Relaxed structures from a DFT study of these cases:
- Sr2SnO4 (P42/ncm)
- Ruddlesden-Popper Sr2SnO4; stress-free
- perovskite SrSnO3; stress-free
- rock-salt SrO; stress-free

They can include metastable forms, forms that only their symmetry keeps from distorting, and reference structures, such as a clean host or a free molecule. Many lattices were held, and may come from another functional. Learned potentials proposed many of the starting structures, and made any amorphous part.

A crystal, started in the Ruddlesden–Popper n = 1 structure (Sr2SnO4), loosely relaxed in PBEsol with the lattice free:
{"group": "Pbca", "cell": {"a": 5.724, "b": 12.515, "c": 5.787}, "sites": [["O", "8c", 0.0121, 0.6628, 0.946], ["O", "8c", 0.2219, 0.5205, 0.278], ["Sn", "4b", 0, 0, 0.5], ["Sr", "8c", 0.0224, 0.1483, 0.9879]]}

A crystal, started in the Ruddlesden–Popper n = 1 structure (Sr2SnO4), relaxed in PBEsol with the lattice free:
{"group": "P4_2/ncm", "origin": 2, "cell": {"a": 5.79, "c": 12.356}, "sites": [["O", "4a", 0.25, 0.75, 0], ["O", "4e", 0.25, 0.25, 0.4698], ["O", "8i", 0.0434, 0.0434, 0.6638], ["Sn", "4c", 0, 0, 0.5], ["Sr", "8i", 0.0146, 0.0146, 0.1466]]}

A crystal, started in the Ruddlesden–Popper n = 1 structure (Sr2SnO4), relaxed in r2SCAN+rVV10 with the lattice free:
{"group": "P4_2/ncm", "origin": 2, "cell": {"a": 5.752, "c": 12.485}, "sites": [["O", "4a", 0.25, 0.75, 0], ["O", "4e", 0.25, 0.25, 0.4757], ["O", "8i", 0.0355, 0.0355, 0.6631], ["Sn", "4c", 0, 0, 0.5], ["Sr", "8i", 0.011, 0.011, 0.1468]]}

A crystal, started in the Ruddlesden–Popper n = 1 structure (Sr2SnO4), relaxed in LDA with the lattice free:
{"group": "P4_2/ncm", "origin": 2, "cell": {"a": 5.726, "c": 12.251}, "sites": [["O", "4a", 0.25, 0.75, 0], ["O", "4e", 0.25, 0.25, 0.4703], ["O", "8i", 0.043, 0.043, 0.6642], ["Sn", "4c", 0, 0, 0.5], ["Sr", "8i", 0.014, 0.014, 0.1467]]}
